Relaxed structures: F-43m TaRuSb(110) on Fd-3m Si(110)

3 cells of TaRuSb(110) on 4 of Si(110), with [1-1-2] along [1-10]; the film is strained by +2.1% and +2.1% in the plane and −2.1% along its normal. The learned potential PET-MAD placed the film on the substrate, for up to three pairs of terminations. DFT then relaxed up to 6 Å on each side of the interface, with the rest of the substrate held and the rest of the film rigid, and the same atoms of each slab alone.

The strained slab of F-43m TaRuSb(110) alone (33 Ru, 33 Sb and 33 Ta atoms), relaxed in r2SCAN+rVV10:
99
Lattice="7.6806 0 0 0 10.862 0 0 0 34.56" pbc="T T F"
Sb 6.636 1.813 6.451
Sb 1.516 5.434 6.451
Sb 4.076 9.054 6.451
Ru 1.667 2.609 6.792
Ta 4.157 3.557 6.81
Ru 4.227 6.229 6.792
Ta 6.718 7.178 6.81
Ru 6.787 9.85 6.792
Ta 1.597 10.798 6.81
Ta 0.389 3.514 8.706
Ta 2.949 7.135 8.706
Ta 5.509 10.756 8.706
Sb 2.965 1.692 8.834
Ru 5.436 2.665 8.771
Sb 5.525 5.312 8.834
Ru 0.315 6.285 8.771
Sb 0.405 8.933 8.834
Ru 2.875 9.906 8.771
Sb 6.781 1.71 10.889
Ru 1.629 2.639 10.918
Ta 4.177 3.548 10.923
Sb 1.661 5.331 10.889
Ru 4.189 6.26 10.918
Ta 6.737 7.169 10.923
Sb 4.221 8.952 10.889
Ru 6.75 9.88 10.918
Ta 1.617 10.79 10.923
Sb 2.944 1.707 13.028
Ru 5.467 2.639 13.03
Ta 0.347 3.542 13.032
Sb 5.504 5.328 13.028
Ru 0.346 6.26 13.03
Ta 2.907 7.163 13.032
Sb 0.384 8.949 13.028
Ru 2.906 9.88 13.03
Ta 5.467 10.784 13.032
Sb 6.784 1.707 15.153
Ru 1.626 2.639 15.155
Ta 4.187 3.542 15.157
Sb 1.664 5.328 15.153
Ru 4.186 6.26 15.155
Ta 6.747 7.163 15.157
Sb 4.224 8.949 15.153
Ru 6.747 9.88 15.155
Ta 1.627 10.784 15.157
Sb 2.944 1.707 17.278
Ru 5.467 2.639 17.28
Ta 0.347 3.542 17.282
Sb 5.504 5.328 17.278
Ru 0.346 6.26 17.28
Ta 2.907 7.163 17.282
Sb 0.384 8.949 17.278
Ru 2.906 9.88 17.28
Ta 5.467 10.784 17.282
Sb 6.784 1.707 19.403
Ru 1.626 2.639 19.405
Ta 4.187 3.542 19.407
Sb 1.664 5.328 19.403
Ru 4.186 6.26 19.405
Ta 6.747 7.163 19.407
Sb 4.224 8.949 19.403
Ru 6.747 9.88 19.405
Ta 1.627 10.784 19.407
Sb 2.944 1.707 21.528
Ru 5.467 2.639 21.53
Ta 0.347 3.542 21.532
Sb 5.504 5.328 21.528
Ru 0.346 6.26 21.53
Ta 2.907 7.163 21.532
Sb 0.384 8.949 21.528
Ru 2.906 9.88 21.53
Ta 5.467 10.784 21.532
Ru 1.63 2.636 23.633
Ta 4.177 3.549 23.619
Ru 4.191 6.256 23.633
Ta 6.737 7.17 23.619
Ru 6.751 9.877 23.633
Ta 1.617 10.791 23.619
Sb 6.782 1.71 23.668
Sb 1.661 5.33 23.668
Sb 4.222 8.951 23.668
Sb 2.965 1.692 25.705
Sb 5.525 5.312 25.705
Sb 0.405 8.933 25.705
Ru 5.43 2.663 25.774
Ta 0.374 3.523 25.84
Ru 0.309 6.284 25.774
Ta 2.934 7.144 25.84
Ru 2.87 9.904 25.774
Ta 5.494 10.765 25.84
Ru 1.678 2.6 27.753
Ta 4.185 3.54 27.76
Ru 4.239 6.221 27.753
Ta 6.745 7.161 27.76
Ru 6.799 9.842 27.753
Ta 1.625 10.782 27.76
Sb 6.707 1.759 28.051
Sb 1.587 5.38 28.051
Sb 4.147 9.001 28.051
